Relaxed structures: β-Al0.5In0.25Ga1.25O3/β-Al1.5Ga0.5O3 on β-Al1.5In0.25Ga0.25O3(010)

Each layer is strained to the substrate's lattice, and an alloy is one ordered cell. In a superlattice, the layers' middles were held while the interfaces relaxed.

A superlattice of the two layers (Al28Ga24In4O84), relaxed in r2SCAN:
140
Lattice="5.719 0 0 -2.8255 11.7665 0 0 0 20.9681" pbc="T T T"
O 0.174 1.844 0.046
O 0.094 5.944 0.036
Al -0.014 7.848 0.028
O 0.139 9.773 0.041
Al -1.418 10.694 0.05
Ga 4.282 0.983 0.055
O 2.646 1.871 0.057
O 2.847 6.08 0.091
O 2.71 9.904 0.059
O 4.334 3.861 1.543
O -1.172 7.916 1.508
O 1.315 8.041 1.503
O -1.399 11.678 1.513
Al 1.292 1.767 1.567
O 1.472 3.722 1.551
Ga 0.071 4.915 1.553
Ga 2.917 7.135 1.57
Al 1.532 9.921 1.556
O 1.403 11.732 1.573
Ga 4.26 0.978 3.097
O 0.17 1.795 3.089
O 2.632 1.858 3.089
In 2.955 4.003 3.075
O 0.128 5.919 3.092
O 2.879 6.11 3.087
Ga -0.037 7.847 3.076
O 0.198 9.794 3.088
O 2.684 9.821 3.086
Ga -1.43 10.709 3.076
Al 1.271 1.766 4.619
O 1.462 3.709 4.619
O 4.314 3.868 4.619
Ga 0.058 4.901 4.619
Ga 2.908 7.098 4.619
O -1.202 7.922 4.619
O 1.33 8.036 4.619
Al 1.539 9.918 4.619
O -1.401 11.701 4.619
O 1.412 11.728 4.619
Ga 4.26 0.963 6.159
O 0.163 1.8 6.159
O 2.634 1.854 6.159
In 2.949 3.989 6.159
O 0.122 5.908 6.159
O 2.871 6.098 6.159
Ga -0.031 7.843 6.159
O 0.198 9.794 6.159
O 2.679 9.833 6.159
Ga -1.428 10.703 6.159
Al 1.283 1.781 7.69
O 1.476 3.712 7.711
O 4.31 3.855 7.716
Ga 0.06 4.887 7.691
Ga 2.907 7.109 7.684
O -1.2 7.925 7.702
O 1.323 8.035 7.703
Al 1.533 9.915 7.695
O -1.4 11.71 7.696
O 1.41 11.73 7.699
Ga 4.277 0.975 9.229
O 0.174 1.835 9.236
O 2.644 1.866 9.23
O 0.091 5.866 9.244
O 2.853 6.088 9.194
O 0.197 9.785 9.241
O 2.676 9.854 9.224
Ga -1.423 10.711 9.232
In 2.969 3.998 9.285
Ga -0.043 7.815 9.252
Al 1.323 1.787 10.746
Al 1.53 9.931 10.744
O 4.234 0.011 10.79
Ga 0.035 4.847 10.785
Ga 2.894 7.021 10.763
O -1.214 7.873 10.794
O 1.324 8.013 10.797
O -1.368 11.699 10.782
O 1.528 3.743 10.881
O 4.211 3.903 10.948
Al 4.294 1.04 12.223
O 0.17 1.806 12.226
O 2.753 1.992 12.234
O 2.824 5.857 12.193
O 0.093 5.956 12.234
Al -0.026 7.827 12.244
O 0.136 9.759 12.232
O 2.717 9.905 12.218
Al -1.415 10.696 12.225
Al 2.926 3.949 12.284
O 4.233 0.064 13.69
Al 1.363 1.799 13.679
O 1.575 3.779 13.698
O 4.112 3.944 13.718
Ga 0.005 4.825 13.681
Ga 2.888 6.947 13.677
O -1.22 7.834 13.691
O 1.32 7.992 13.693
Al 1.528 9.952 13.686
O -1.344 11.687 13.684
Al 4.303 1.058 15.146
O 0.177 1.841 15.146
O 2.754 2.008 15.146
Al 2.927 3.964 15.146
O 2.82 5.845 15.146
O 0.073 5.921 15.146
Al -0.033 7.803 15.146
O 0.14 9.759 15.146
O 2.717 9.925 15.146
Al -1.41 10.709 15.146
O 4.234 0.069 16.601
Al 1.368 1.816 16.601
O 1.576 3.777 16.601
O 4.111 3.931 16.601
Ga 0.004 4.813 16.601
Ga 2.889 6.954 16.601
O -1.218 7.836 16.601
O 1.317 7.99 16.601
Al 1.525 9.95 16.601
O -1.34 11.698 16.601
Al 2.922 3.962 18.011
O 0.098 5.965 18.034
Al -0.028 7.83 18.048
O 0.138 9.76 18.048
Al 4.295 1.051 18.057
O 0.178 1.798 18.056
O 2.749 1.991 18.062
O 2.829 5.875 18.092
O 2.721 9.899 18.062
Al -1.415 10.704 18.061
O 4.228 3.912 19.324
O 1.525 3.756 19.387
O 4.225 0.011 19.474
Al 1.333 1.772 19.522
Ga 0.043 4.877 19.493
Ga 2.908 7.046 19.514
O -1.183 7.871 19.526
O 1.314 8.021 19.527
Al 1.53 9.938 19.532
O -1.371 11.663 19.54
In 2.97 4.002 20.965
